Relaxed structures from a DFT study of an adlayer of Al(CH3) on Al/Co-terminated CoAl(110)

They can include metastable forms and reference structures, such as a clean host or a free molecule. Learned potentials proposed many of the starting structures, and made any amorphous part.

A slab (Al39C7Co32H21), relaxed in rev-vdW-DF2 with the first 32 atoms held:
99
Lattice="9.8332 0 0 -3.2777 9.2708 0 0 0 25" pbc="T T F"
Al 0 0 6
Co 2.458 0 6
Al 4.917 0 6
Co 7.375 0 6
Co -0.819 2.318 6
Al 1.639 2.318 6
Co 4.097 2.318 6
Al 6.555 2.318 6
Al -1.639 4.635 6
Co 0.819 4.635 6
Al 3.278 4.635 6
Co 5.736 4.635 6
Co -2.458 6.953 6
Al 0 6.953 6
Co 2.458 6.953 6
Al 4.917 6.953 6
Co 0.819 1.159 8.007
Al 3.278 1.159 8.007
Co 5.736 1.159 8.007
Al 8.194 1.159 8.007
Al 0 3.477 8.007
Co 2.458 3.477 8.007
Al 4.917 3.477 8.007
Co 7.375 3.477 8.007
Co -0.819 5.794 8.007
Al 1.639 5.794 8.007
Co 4.097 5.794 8.007
Al 6.555 5.794 8.007
Al -1.639 8.112 8.007
Co 0.819 8.112 8.007
Al 3.278 8.112 8.007
Co 5.736 8.112 8.007
Co 2.455 0.002 10.021
Al 9.831 0.001 10.018
Co -0.802 2.317 10.011
Al 1.631 2.323 10.023
Co 4.094 2.32 10.021
Al 6.547 2.309 9.998
Al -1.637 4.633 9.987
Co 0.826 4.62 10.011
Al 3.276 4.637 10.017
Co 5.722 4.642 10.011
Al 4.925 6.947 10.026
Al 0.005 6.964 9.997
Co 2.468 6.96 10.024
Co 7.364 6.964 10.01
Al 1.641 9.269 10.028
Co 4.094 9.26 10.025
Co 7.353 3.451 11.939
Co -0.803 5.822 11.937
Al 3.299 1.144 11.972
Al 8.181 1.181 11.969
Al 4.906 3.49 12.018
Al 6.635 5.738 12.038
Al 1.612 5.801 11.967
Al -1.655 8.118 12.016
Al 3.291 8.102 12.03
Co 0.816 1.176 12.096
Co 5.739 1.164 12.128
Al -0.065 3.522 12.125
Co 2.442 3.475 12.095
Co 4.106 5.794 12.108
Co 0.815 8.106 12.128
Co 5.74 8.103 12.11
Al 6.662 2.538 13.918
Al -0.18 6.78 13.917
Al 9.68 0.121 13.966
Al 1.827 2.188 13.966
Al 3.107 4.746 13.964
Al 5.07 6.844 13.986
Al 1.687 9.235 14.002
C 2.414 1.788 15.823
C 6.651 2.981 15.841
C -0.633 6.649 15.834
C 9.277 0.506 15.873
C 2.591 5.02 15.864
C 5.44 6.574 15.915
C 1.989 9.023 15.947
H 2.428 0.703 16.013
H 3.427 2.173 16.012
H 7.251 3.889 16.01
H -1.337 5.815 15.981
H 8.272 0.153 16.146
H -0.511 1.587 16.077
H 1.597 4.596 16.069
H 2.562 6.091 16.114
H 2.93 8.464 16.096
H 5.626 3.189 16.192
H 5.437 5.503 16.162
H 6.426 6.975 16.185
H -1.126 7.569 16.189
H 1.19 8.459 16.445
H 5.373 0.713 16.467
H 7.058 2.182 16.476
H 0.238 6.473 16.479
H 0.157 0.015 16.551
H 1.749 2.24 16.575
H 3.3 4.543 16.557
H 4.697 7.062 16.563

A slab (Al39C7Co32H21), relaxed in rev-vdW-DF2 with the first 32 atoms held:
99
Lattice="9.8332 0 0 -3.2777 9.2708 0 0 0 25" pbc="T T F"
Al 0 0 6
Co 2.458 0 6
Al 4.917 0 6
Co 7.375 0 6
Co -0.819 2.318 6
Al 1.639 2.318 6
Co 4.097 2.318 6
Al 6.555 2.318 6
Al -1.639 4.635 6
Co 0.819 4.635 6
Al 3.278 4.635 6
Co 5.736 4.635 6
Co -2.458 6.953 6
Al 0 6.953 6
Co 2.458 6.953 6
Al 4.917 6.953 6
Co 0.819 1.159 8.007
Al 3.278 1.159 8.007
Co 5.736 1.159 8.007
Al 8.194 1.159 8.007
Al 0 3.477 8.007
Co 2.458 3.477 8.007
Al 4.917 3.477 8.007
Co 7.375 3.477 8.007
Co -0.819 5.794 8.007
Al 1.639 5.794 8.007
Co 4.097 5.794 8.007
Al 6.555 5.794 8.007
Al -1.639 8.112 8.007
Co 0.819 8.112 8.007
Al 3.278 8.112 8.007
Co 5.736 8.112 8.007
Al 4.911 0.006 10.021
Al 1.634 2.318 9.98
Co 4.111 2.316 9.995
Al 6.555 2.316 10.021
Co 8.998 2.323 10.007
Al -1.629 4.629 10.028
Co 0.807 4.643 10
Co 5.747 4.639 10.028
Al 3.289 4.651 9.994
Co -2.454 6.947 10.038
Al 0 6.951 10.017
Co 2.466 6.97 10.028
Al 4.918 6.955 10.037
Co -0.816 9.255 9.998
Co 4.085 9.264 10.042
Al 6.544 9.256 10.001
Co 0.786 1.117 11.938
Co 2.486 3.517 11.933
Al 3.178 1.226 11.977
Al 8.187 1.167 12.007
Al 0.089 3.412 12.029
Al 4.905 3.475 11.993
Al 1.653 5.783 11.966
Al 6.584 5.777 12.019
Al -1.626 8.118 12.04
Co 5.703 1.161 12.11
Co 7.391 3.467 12.114
Co -0.794 5.777 12.12
Co 4.108 5.798 12.127
Co 0.814 8.127 12.071
Al 3.265 8.117 12.088
Co 5.739 8.111 12.126
Al 0.086 0.215 13.922
Al 3.145 4.465 13.916
Al 4.611 0.18 13.953
Al 6.485 2.348 13.989
Al -1.461 4.505 13.986
Al 0.161 6.886 13.969
Al 5.039 6.876 14
H 2.687 0.024 15.64
C 3.609 0.62 15.608
H 3.308 1.676 15.561
C -0.87 4.073 15.825
H 0.228 4.088 15.817
C 0.063 0.508 15.875
C 3.054 4.261 15.878
C 5.477 6.619 15.915
C 0.649 6.861 15.9
C 6.285 2.431 15.966
H 0.525 1.475 16.119
H 8.656 3.07 16.132
H 6.525 6.901 16.103
H 1.508 7.516 16.115
H 2.221 3.604 16.176
H 5.347 5.573 16.224
H 0.907 5.857 16.244
H 8.865 0.507 16.263
H 5.28 2.149 16.29
H 3.979 3.806 16.259
H 6.502 3.433 16.361
H 2.934 5.225 16.391
H -2.668 9 16.426
H 6.986 1.732 16.453
H -0.188 7.214 16.524
H 4.14 0.45 16.555
H -1.209 4.784 16.594
H 4.853 7.239 16.58

A slab (Al40C8Co32H24), relaxed in rev-vdW-DF2 with the first 32 atoms held:
104
Lattice="9.8332 0 0 -3.2777 9.2708 0 0 0 25" pbc="T T F"
Al 0 0 6
Co 2.458 0 6
Al 4.917 0 6
Co 7.375 0 6
Co -0.819 2.318 6
Al 1.639 2.318 6
Co 4.097 2.318 6
Al 6.555 2.318 6
Al -1.639 4.635 6
Co 0.819 4.635 6
Al 3.278 4.635 6
Co 5.736 4.635 6
Co -2.458 6.953 6
Al 0 6.953 6
Co 2.458 6.953 6
Al 4.917 6.953 6
Co 0.819 1.159 8.007
Al 3.278 1.159 8.007
Co 5.736 1.159 8.007
Al 8.194 1.159 8.007
Al 0 3.477 8.007
Co 2.458 3.477 8.007
Al 4.917 3.477 8.007
Co 7.375 3.477 8.007
Co -0.819 5.794 8.007
Al 1.639 5.794 8.007
Co 4.097 5.794 8.007
Al 6.555 5.794 8.007
Al -1.639 8.112 8.007
Co 0.819 8.112 8.007
Al 3.278 8.112 8.007
Co 5.736 8.112 8.007
Co 2.459 0 10.021
Al 4.915 0.002 10.011
Co 7.375 0 10.021
Co -0.819 2.318 10.021
Al 1.637 2.319 10.011
Co 4.098 2.318 10.021
Al 6.558 2.317 10.011
Al -1.64 4.637 10.011
Co 0.82 4.636 10.021
Al 3.28 4.634 10.011
Co 5.736 4.636 10.021
Co -2.458 6.954 10.021
Al 0.002 6.952 10.011
Co 2.459 6.954 10.021
Al 4.915 6.955 10.011
Al -3.275 9.27 10.011
Al 8.215 1.145 11.99
Al 3.259 1.174 11.99
Al -0.019 3.491 11.99
Al 4.938 3.463 11.99
Al 1.66 5.781 11.99
Al 6.536 5.809 11.99
Al -1.618 8.098 11.99
Al 3.259 8.127 11.99
Co 0.82 1.16 12.093
Co 5.737 1.16 12.093
Co 2.459 3.477 12.093
Co 7.376 3.478 12.093
Co -0.818 5.795 12.093
Co 4.098 5.795 12.093
Co 0.82 8.113 12.093
Co 5.737 8.113 12.093
Al 4.789 0.092 13.965
Al 6.685 2.228 13.965
Al 1.511 2.41 13.965
Al 3.407 4.546 13.965
Al 8.066 4.728 13.965
Al 0.13 6.863 13.965
Al 4.789 7.045 13.965
Al -3.148 9.181 13.965
C 4.38 0.389 15.883
C 7.09 1.95 15.887
C 1.103 2.707 15.883
C 3.813 4.267 15.887
C 7.658 5.024 15.883
C 0.534 6.585 15.887
C 4.38 7.342 15.883
C -2.743 8.903 15.887
H 1.528 0.018 16.146
H 3.388 0.003 16.145
H 4.41 1.456 16.134
H 0.109 2.323 16.144
H 8.082 2.337 16.147
H 1.135 3.773 16.135
H 6.666 4.637 16.145
H 4.806 4.654 16.146
H -2.146 6.091 16.135
H 1.526 6.973 16.147
H 3.387 6.958 16.144
H 4.412 8.409 16.135
H 7.057 0.887 16.155
H 3.777 3.205 16.155
H 0.501 5.522 16.155
H 7.054 7.84 16.156
H 9.645 0.15 16.534
H 1.825 2.2 16.54
H 6.366 2.466 16.534
H -1.451 4.521 16.54
H 3.089 4.785 16.534
H 5.102 6.836 16.54
H -0.19 7.101 16.534
H 1.826 9.156 16.54

A slab (Al41C9Co32H27), relaxed in rev-vdW-DF2 with the first 32 atoms held:
109
Lattice="9.8332 0 0 -3.2777 9.2708 0 0 0 25" pbc="T T F"
Al 0 0 6
Co 2.458 0 6
Al 4.917 0 6
Co 7.375 0 6
Co -0.819 2.318 6
Al 1.639 2.318 6
Co 4.097 2.318 6
Al 6.555 2.318 6
Al -1.639 4.635 6
Co 0.819 4.635 6
Al 3.278 4.635 6
Co 5.736 4.635 6
Co -2.458 6.953 6
Al 0 6.953 6
Co 2.458 6.953 6
Al 4.917 6.953 6
Co 0.819 1.159 8.007
Al 3.278 1.159 8.007
Co 5.736 1.159 8.007
Al 8.194 1.159 8.007
Al 0 3.477 8.007
Co 2.458 3.477 8.007
Al 4.917 3.477 8.007
Co 7.375 3.477 8.007
Co -0.819 5.794 8.007
Al 1.639 5.794 8.007
Co 4.097 5.794 8.007
Al 6.555 5.794 8.007
Al -1.639 8.112 8.007
Co 0.819 8.112 8.007
Al 3.278 8.112 8.007
Co 5.736 8.112 8.007
Al 9.828 0.006 10.011
Al 1.628 2.319 10
Co 4.091 2.317 10.002
Al 6.548 2.323 10.019
Co 9.008 2.326 10.014
Co 0.815 4.626 9.997
Al 3.293 4.645 10.017
Al 8.179 4.631 10.022
Al 0.002 6.949 9.988
Co 2.48 6.961 10.012
Co 7.372 6.954 10.023
Co -0.825 9.269 9.998
Al 1.639 9.257 9.991
Co 4.095 9.263 10.026
Co 5.739 4.646 10.078
Al 4.93 6.952 10.052
Al 3.274 1.139 11.946
Al 1.635 5.806 11.923
Co 5.705 1.089 12.037
Al 8.196 1.181 11.969
Al 4.842 3.392 12.015
Al -0.016 3.476 12.015
Co 2.421 3.492 12.03
Co -0.787 5.777 12.022
Al -1.636 8.137 11.967
Al 3.3 8.08 12.039
Co 0.833 1.181 12.094
Co 7.291 3.486 12.145
Al 6.636 5.899 12.101
Co 0.816 8.094 12.051
Co 5.757 8.198 12.129
Co 4.168 5.745 12.205
Al 6.59 2.11 13.917
Al 1.808 2.269 13.927
Al -0.086 6.968 13.889
Al 0.059 0.093 14.05
Al -1.501 4.637 14.017
Al 2.96 4.782 13.967
Al 1.573 9.225 13.957
Al 4.981 7.123 14.072
Al 5.719 4.644 14.242
H 7.385 0.334 15.484
H 8.401 1.776 15.543
C 7.371 1.425 15.553
H 1.042 5.118 15.615
C 2.09 5.432 15.617
H 2.126 6.53 15.677
C -0.862 7.206 15.685
C 2.505 2.262 15.781
H 3.509 2.698 15.808
H -1.856 6.747 15.798
H -0.988 8.284 15.777
H -0.194 3.362 15.892
C -1.002 4.109 15.89
C 1.58 9.204 15.952
C 0.203 0.316 16.056
C 4.805 7.123 16.074
H 2.589 1.242 16.167
C 5.385 4.046 16.157
H 0.264 1.377 16.322
H 2.416 8.587 16.31
H 5.003 0.94 16.36
H 5.507 2.982 16.37
H 7.98 3.653 16.405
H 4.216 6.282 16.438
H 0.674 8.802 16.405
H 6.961 1.69 16.533
H 1.877 2.83 16.481
H 4.404 4.354 16.528
H -0.67 4.948 16.506
H -0.216 6.877 16.508
H 5.806 7.049 16.523
H 4.336 8.033 16.472
H -2.212 9.105 16.519
H 2.517 5.044 16.553
H 5.875 9.192 16.556
H 6.145 4.602 16.728

A slab (Al41C9Co32H27), relaxed in rev-vdW-DF2 with the first 32 atoms held:
109
Lattice="9.8332 0 0 -3.2777 9.2708 0 0 0 25" pbc="T T F"
Al 0 0 6
Co 2.458 0 6
Al 4.917 0 6
Co 7.375 0 6
Co -0.819 2.318 6
Al 1.639 2.318 6
Co 4.097 2.318 6
Al 6.555 2.318 6
Al -1.639 4.635 6
Co 0.819 4.635 6
Al 3.278 4.635 6
Co 5.736 4.635 6
Co -2.458 6.953 6
Al 0 6.953 6
Co 2.458 6.953 6
Al 4.917 6.953 6
Co 0.819 1.159 8.007
Al 3.278 1.159 8.007
Co 5.736 1.159 8.007
Al 8.194 1.159 8.007
Al 0 3.477 8.007
Co 2.458 3.477 8.007
Al 4.917 3.477 8.007
Co 7.375 3.477 8.007
Co -0.819 5.794 8.007
Al 1.639 5.794 8.007
Co 4.097 5.794 8.007
Al 6.555 5.794 8.007
Al -1.639 8.112 8.007
Co 0.819 8.112 8.007
Al 3.278 8.112 8.007
Co 5.736 8.112 8.007
Co 2.469 0.011 10
Al 4.929 0 10.007
Co -0.814 2.322 10.024
Al 1.637 2.328 10.001
Co 4.1 2.316 10.005
Al 6.56 2.309 10.01
Co 0.8 4.631 10.013
Al 3.275 4.638 9.992
Co 5.736 4.63 10.012
Al 8.186 4.636 10.04
Al -0.01 6.949 10.014
Co 2.463 6.964 10.005
Al 4.93 6.957 10.027
Al -3.273 9.265 10.019
Co 4.101 9.259 10.018
Co 7.37 6.943 10.058
Al 1.642 5.783 11.931
Al 8.189 1.141 11.962
Al 3.29 1.172 11.975
Al -0.013 3.507 12.037
Al 4.917 3.452 11.961
Co 4.065 5.8 12.036
Al 3.307 8.103 12.026
Al -1.568 8.2 11.966
Co 5.732 1.138 12.106
Co 0.838 1.215 12.061
Co 7.372 3.406 12.107
Co 2.46 3.485 12.058
Al 6.478 5.678 12.06
Co 0.855 8.108 12.051
Co -0.884 5.854 12.173
Co 5.841 8.096 12.17
Al 3.361 4.592 13.909
Al 4.84 0.011 13.963
Al 9.716 0.238 13.953
Al 1.71 2.33 13.964
Al 6.498 2.283 14.024
Al 0.267 6.839 13.963
Al 4.805 6.908 14.041
Al 8.17 4.481 14.067
Al -2.445 6.945 14.142
H 1.37 4.972 15.318
H 2.372 6.46 15.269
C 1.356 6.07 15.412
C 9.068 0.75 15.726
C 4.111 4.336 15.71
H 8.028 0.442 15.8
H 9.12 1.834 15.842
H 4.307 3.273 15.823
H 5.063 4.861 15.857
C -1.715 7.734 15.857
H -1.405 8.782 15.88
C 1.218 9.196 15.924
C 1.763 2.32 15.961
C 6.357 2.388 16.02
C 4.369 7.356 15.955
H 3.682 8.208 16.017
C -1.329 4.496 16.057
H 3.85 0.767 16.211
H 1.035 3.05 16.349
H -0.454 5.082 16.334
H -0.917 7.127 16.299
H 0.722 8.286 16.26
H 1.489 1.351 16.386
H 5.419 1.979 16.39
H 2.734 2.593 16.375
H 6.397 3.425 16.35
H 5.424 0.01 16.503
H 7.159 1.855 16.534
H -1.205 3.494 16.481
H 3.416 4.632 16.506
H 1.115 6.283 16.464
H 3.909 6.535 16.505
H -2.58 7.614 16.529
H 5.276 7.638 16.504
H 9.603 0.294 16.567
H 7.639 4.95 16.565

A slab (Al41C9Co32H27), relaxed in rev-vdW-DF2 with the first 32 atoms held:
109
Lattice="9.8332 0 0 -3.2777 9.2708 0 0 0 25" pbc="T T F"
Al 0 0 6
Co 2.458 0 6
Al 4.917 0 6
Co 7.375 0 6
Co -0.819 2.318 6
Al 1.639 2.318 6
Co 4.097 2.318 6
Al 6.555 2.318 6
Al -1.639 4.635 6
Co 0.819 4.635 6
Al 3.278 4.635 6
Co 5.736 4.635 6
Co -2.458 6.953 6
Al 0 6.953 6
Co 2.458 6.953 6
Al 4.917 6.953 6
Co 0.819 1.159 8.007
Al 3.278 1.159 8.007
Co 5.736 1.159 8.007
Al 8.194 1.159 8.007
Al 0 3.477 8.007
Co 2.458 3.477 8.007
Al 4.917 3.477 8.007
Co 7.375 3.477 8.007
Co -0.819 5.794 8.007
Al 1.639 5.794 8.007
Co 4.097 5.794 8.007
Al 6.555 5.794 8.007
Al -1.639 8.112 8.007
Co 0.819 8.112 8.007
Al 3.278 8.112 8.007
Co 5.736 8.112 8.007
Al -0.002 0.004 10.012
Al 1.63 2.317 10.001
Co 4.093 2.315 10.002
Al 6.55 2.321 10.017
Co 9.01 2.325 10.014
Co 0.819 4.625 9.998
Al 3.296 4.644 10.018
Al 8.183 4.63 10.021
Al 0.006 6.948 9.989
Co -2.458 6.953 10.023
Co 2.483 6.959 10.012
Co -0.822 9.267 9.999
Al 1.642 9.255 9.99
Co 4.097 9.26 10.025
Co 5.742 4.644 10.076
Al 4.933 6.949 10.053
Al 3.28 1.135 11.945
Al 1.642 5.803 11.927
Co 5.711 1.086 12.033
Al 8.202 1.175 11.968
Al 4.848 3.388 12.012
Al -0.01 3.471 12.014
Co 2.426 3.487 12.032
Co -0.779 5.776 12.024
Al -1.629 8.132 11.967
Al 3.308 8.075 12.039
Co 0.837 1.175 12.096
Co 7.3 3.483 12.136
Al 6.643 5.893 12.098
Co 0.823 8.093 12.053
Co 5.764 8.192 12.13
Co 4.176 5.738 12.211
Al 6.588 2.113 13.908
Al 1.821 2.259 13.927
Al -0.078 6.968 13.894
Al -1.489 4.629 14.013
Al 2.965 4.777 13.971
Al 1.593 9.215 13.957
Al 0.081 0.075 14.058
Al 4.997 7.111 14.075
Al 5.733 4.636 14.24
H 7.469 0.29 15.366
H 8.496 1.734 15.38
C 7.468 1.38 15.469
H 1.103 5.058 15.701
C 2.146 5.382 15.664
H 2.174 6.478 15.748
C -0.778 7.185 15.725
C 2.562 2.206 15.763
H 3.571 2.631 15.771
H -0.143 3.348 15.859
C -0.973 4.072 15.872
H -1.776 6.741 15.863
H -0.873 8.261 15.863
C 1.676 9.184 15.951
C 0.252 0.27 16.066
H 2.644 1.175 16.123
C 5.452 3.986 16.149
C 4.863 7.081 16.081
H 0.331 1.328 16.339
H 2.525 8.561 16.267
H 5.12 0.915 16.363
H 5.611 2.924 16.352
H 8.025 3.58 16.378
H 4.295 6.227 16.449
H 0.789 8.78 16.44
H 7.149 1.614 16.491
H 1.959 2.762 16.495
H 4.465 4.256 16.534
H -0.665 4.907 16.506
H -0.106 6.81 16.506
H 5.875 7.017 16.506
H 4.391 7.98 16.5
H -2.175 9.036 16.524
H 2.622 4.976 16.567
H 5.913 9.165 16.562
H 6.201 4.559 16.718

A slab (Al41C9Co32H27), relaxed in rev-vdW-DF2 with the first 32 atoms held:
109
Lattice="9.8332 0 0 -3.2777 9.2708 0 0 0 25" pbc="T T F"
Al 0 0 6
Co 2.458 0 6
Al 4.917 0 6
Co 7.375 0 6
Co -0.819 2.318 6
Al 1.639 2.318 6
Co 4.097 2.318 6
Al 6.555 2.318 6
Al -1.639 4.635 6
Co 0.819 4.635 6
Al 3.278 4.635 6
Co 5.736 4.635 6
Co -2.458 6.953 6
Al 0 6.953 6
Co 2.458 6.953 6
Al 4.917 6.953 6
Co 0.819 1.159 8.007
Al 3.278 1.159 8.007
Co 5.736 1.159 8.007
Al 8.194 1.159 8.007
Al 0 3.477 8.007
Co 2.458 3.477 8.007
Al 4.917 3.477 8.007
Co 7.375 3.477 8.007
Co -0.819 5.794 8.007
Al 1.639 5.794 8.007
Co 4.097 5.794 8.007
Al 6.555 5.794 8.007
Al -1.639 8.112 8.007
Co 0.819 8.112 8.007
Al 3.278 8.112 8.007
Co 5.736 8.112 8.007
Co 2.463 0.002 10.002
Al 4.927 0 10
Co -0.818 2.327 10.025
Al 1.638 2.333 9.991
Co 4.102 2.32 9.998
Al 6.559 2.313 10.011
Co 0.796 4.628 10.012
Al 3.274 4.64 9.989
Co 5.738 4.635 10.023
Al -0.016 6.944 10.018
Co 2.461 6.963 9.998
Al 4.931 6.958 10.021
Al -3.271 9.266 10.018
Co 4.102 9.263 10.014
Al 8.18 4.638 10.052
Co 7.371 6.943 10.077
Al 3.28 1.18 11.945
Al 1.64 5.784 11.925
Al 8.191 1.139 11.969
Co 0.849 1.23 12.035
Al -0.025 3.51 12.04
Al 4.912 3.454 11.967
Co 4.062 5.812 12.022
Co 0.855 8.099 12.031
Al 3.291 8.114 12.014
Al -1.566 8.198 12.014
Co 5.721 1.139 12.095
Co 7.351 3.393 12.13
Co 2.459 3.495 12.052
Al 6.472 5.693 12.1
Co 5.816 8.103 12.141
Co -0.893 5.846 12.207
Al 4.741 0.053 13.927
Al -0.03 0.206 13.912
Al 3.363 4.621 13.891
Al 1.697 2.368 13.957
Al 0.315 6.809 13.968
Al 4.773 6.956 14.015
Al 6.486 2.232 14.053
Al 8.123 4.47 14.073
Al -2.447 6.948 14.243
H 8.97 2.006 15.427
H 7.948 0.564 15.467
C 8.978 0.915 15.514
C 1.163 6.177 15.637
C 4.107 4.395 15.703
H 1.132 5.081 15.704
H 2.209 6.497 15.652
C 4.022 0.079 15.772
H 4.221 3.317 15.817
H 5.102 4.849 15.826
H -0.262 8.918 15.789
C 4.266 7.5 15.881
H 3.448 8.236 15.876
C 1.659 2.394 15.952
H 3.939 1.103 16.148
C 6.33 2.018 16.06
C -1.551 4.48 16.077
C -2.14 7.564 16.158
H 6.264 0.958 16.328
H 0.817 3.014 16.292
H 1.505 1.39 16.363
H 2.557 2.798 16.419
H -0.971 5.327 16.444
H 5.111 7.971 16.392
H -2.28 8.627 16.368
H 9.345 0.665 16.516
H 5.472 2.507 16.523
H -1.083 3.575 16.483
H 7.276 4.551 16.516
H 3.448 4.745 16.507
H 3.945 6.663 16.506
H -1.155 7.274 16.534
H 1.36 8.785 16.486
H 7.218 2.405 16.559
H 0.714 6.571 16.56
H 6.939 6.998 16.726

A slab (Al42C10Co32H30), relaxed in rev-vdW-DF2 with the first 32 atoms held:
114
Lattice="9.8332 0 0 -3.2777 9.2708 0 0 0 25" pbc="T T F"
Al 0 0 6
Co 2.458 0 6
Al 4.917 0 6
Co 7.375 0 6
Co -0.819 2.318 6
Al 1.639 2.318 6
Co 4.097 2.318 6
Al 6.555 2.318 6
Al -1.639 4.635 6
Co 0.819 4.635 6
Al 3.278 4.635 6
Co 5.736 4.635 6
Co -2.458 6.953 6
Al 0 6.953 6
Co 2.458 6.953 6
Al 4.917 6.953 6
Co 0.819 1.159 8.007
Al 3.278 1.159 8.007
Co 5.736 1.159 8.007
Al 8.194 1.159 8.007
Al 0 3.477 8.007
Co 2.458 3.477 8.007
Al 4.917 3.477 8.007
Co 7.375 3.477 8.007
Co -0.819 5.794 8.007
Al 1.639 5.794 8.007
Co 4.097 5.794 8.007
Al 6.555 5.794 8.007
Al -1.639 8.112 8.007
Co 0.819 8.112 8.007
Al 3.278 8.112 8.007
Co 5.736 8.112 8.007
Al 0.022 0.002 9.99
Co 2.475 0.005 10.022
Co 7.382 0.007 9.983
Al 1.649 2.315 10.007
Co 4.093 2.304 10.039
Al 6.544 2.31 10.012
Co 9.011 2.323 9.984
Co 0.814 4.64 10.001
Al 3.276 4.631 10.034
Co 5.72 4.626 10.017
Al 8.186 4.636 10.01
Co 2.454 6.947 10.046
Al 4.915 6.939 10.002
Co -2.438 6.953 9.999
Al 0.011 6.969 10.05
Al 1.639 9.26 10.057
Al 8.228 1.169 11.941
Al 3.365 8.188 11.944
Co 0.847 1.173 12.035
Al -0.003 3.457 11.951
Al 4.934 3.465 12.027
Al 1.589 5.696 12.006
Al 6.556 5.778 11.957
Al -1.628 8.126 12.025
Co 5.782 8.096 11.966
Al 3.31 1.107 12.058
Co 5.755 1.174 12.132
Co 2.458 3.439 12.092
Co 7.359 3.44 12.065
Co -0.849 5.811 12.08
Co 4.046 5.823 12.169
Co 0.945 7.99 12.38
Al 9.598 0.161 13.94
Al -1.613 4.561 13.88
Al 1.641 2.262 14.011
Al 3.349 4.491 14.034
Al 5.252 6.901 13.982
Al 6.921 2.106 14.117
Al 4.914 0.175 14.174
Al -0.201 6.915 14.165
Al 2.641 7.014 14.173
H -2.188 7.721 15.02
H 0.493 4.298 15.125
H -1.202 9.195 15.07
H 4.313 2.467 15.182
H -0.478 2.802 15.177
H 5.434 3.829 15.201
C -0.505 3.892 15.337
C -2.198 8.788 15.279
C 4.394 3.541 15.377
Al 4.158 9.005 15.396
H 6.839 5.523 15.593
C 5.975 6.202 15.734
C 2.538 5.902 15.896
C 1.783 2.229 16.023
H 1.971 4.995 16.127
C 4.499 0.19 16.171
C 7.054 2.426 16.164
C -0.417 6.64 16.165
H 5.247 5.607 16.288
H 0.16 9.264 16.338
H 2.631 1.647 16.385
H 0.87 1.79 16.446
H 7.015 3.501 16.388
H 4.175 3.704 16.441
H -0.718 4.051 16.396
H 3.516 5.836 16.376
H -1.442 6.333 16.395
H 2 6.713 16.41
H 6.318 6.998 16.403
H -2.378 8.846 16.36
H 1.884 3.23 16.457
H 7.992 2.049 16.594
H 0.234 5.885 16.602
H 4.724 1.144 16.656
H 6.23 1.975 16.721
H -0.248 7.576 16.704
H 1.768 8.683 16.724
C 4.373 8.753 17.36
H 4.218 7.706 17.662
H 5.396 9.033 17.663
H 6.958 0.107 17.943

A slab (Al42C10Co32H30), relaxed in rev-vdW-DF2 with the first 32 atoms held:
114
Lattice="9.8332 0 0 -3.2777 9.2708 0 0 0 25" pbc="T T F"
Al 0 0 6
Co 2.458 0 6
Al 4.917 0 6
Co 7.375 0 6
Co -0.819 2.318 6
Al 1.639 2.318 6
Co 4.097 2.318 6
Al 6.555 2.318 6
Al -1.639 4.635 6
Co 0.819 4.635 6
Al 3.278 4.635 6
Co 5.736 4.635 6
Co -2.458 6.953 6
Al 0 6.953 6
Co 2.458 6.953 6
Al 4.917 6.953 6
Co 0.819 1.159 8.007
Al 3.278 1.159 8.007
Co 5.736 1.159 8.007
Al 8.194 1.159 8.007
Al 0 3.477 8.007
Co 2.458 3.477 8.007
Al 4.917 3.477 8.007
Co 7.375 3.477 8.007
Co -0.819 5.794 8.007
Al 1.639 5.794 8.007
Co 4.097 5.794 8.007
Al 6.555 5.794 8.007
Al -1.639 8.112 8.007
Co 0.819 8.112 8.007
Al 3.278 8.112 8.007
Co 5.736 8.112 8.007
Co 2.46 0.005 10.021
Al 4.927 0.008 10.031
Co 7.378 0.003 10.037
Co -0.811 2.328 10.003
Al 1.652 2.312 10.017
Co 4.11 2.309 10.018
Al 6.557 2.31 10.048
Al -1.637 4.646 10.016
Co 0.818 4.628 9.993
Al 3.292 4.612 10.003
Co 5.751 4.622 10.024
Co 2.452 6.94 9.972
Al 4.922 6.949 10.019
Al -0.009 6.962 10.006
Co 7.363 6.964 10.014
Al 6.551 9.266 10.031
Al 1.651 5.763 11.888
Al 3.211 7.997 11.925
Al 3.309 1.159 12.003
Al 8.272 1.238 11.974
Al 0.034 3.478 11.972
Al 4.907 3.462 12.022
Co 4.129 5.736 12.039
Al 6.578 5.808 12.002
Al -1.634 8.095 12.01
Co 0.842 1.143 12.097
Co 2.476 3.439 12.102
Co 7.398 3.52 12.113
Co -0.803 5.817 12.075
Co 0.791 8.131 12.071
Co 5.629 8.144 12.197
Co 5.898 1.09 12.299
Al 4.692 0.026 14.049
Al 1.658 2.317 13.996
Al -1.461 4.629 13.957
Al 2.861 4.945 13.983
Al 0.562 6.678 13.97
Al 4.999 6.671 14.019
Al -3.144 9.214 14.038
Al 6.42 2.591 14.058
Al 4.044 9.128 14.148
H -1.901 7.234 14.918
H -0.939 8.706 15.088
C -1.929 8.275 15.267
H 8.667 1.766 15.637
C 8.405 0.707 15.682
H 3.928 1.743 15.699
H 6.739 5.986 15.776
Al 2.688 7.2 15.787
C 4.236 0.709 15.868
C -1.005 4.412 15.889
C 5.722 6.38 15.868
H -0.33 6.77 15.931
C 1.457 2.111 15.988
C 6.119 3.067 15.97
H 0.081 4.493 15.991
H 3.746 4.074 16.12
C 2.963 4.84 16.052
H 9.186 0.182 16.249
H 5.064 3.019 16.242
H 6.463 4.075 16.192
H 7.528 0.624 16.347
H 1.329 1.066 16.278
H 8.525 3.445 16.297
C 0.699 6.905 16.294
H 3.418 0.225 16.403
H 0.59 2.657 16.369
H 2.016 4.405 16.377
H 5.805 7.322 16.419
H -2.11 8.27 16.351
H 5.106 0.745 16.535
H 2.331 2.469 16.541
H -1.448 5.175 16.544
H 5.171 5.674 16.491
H 6.635 2.389 16.663
H 3.265 5.527 16.862
H 0.622 7.809 16.909
H 0.87 6.047 16.955
C 3.247 7.771 17.631
H 4.327 7.771 17.83
H 2.871 8.781 17.863
H 2.778 7.099 18.373
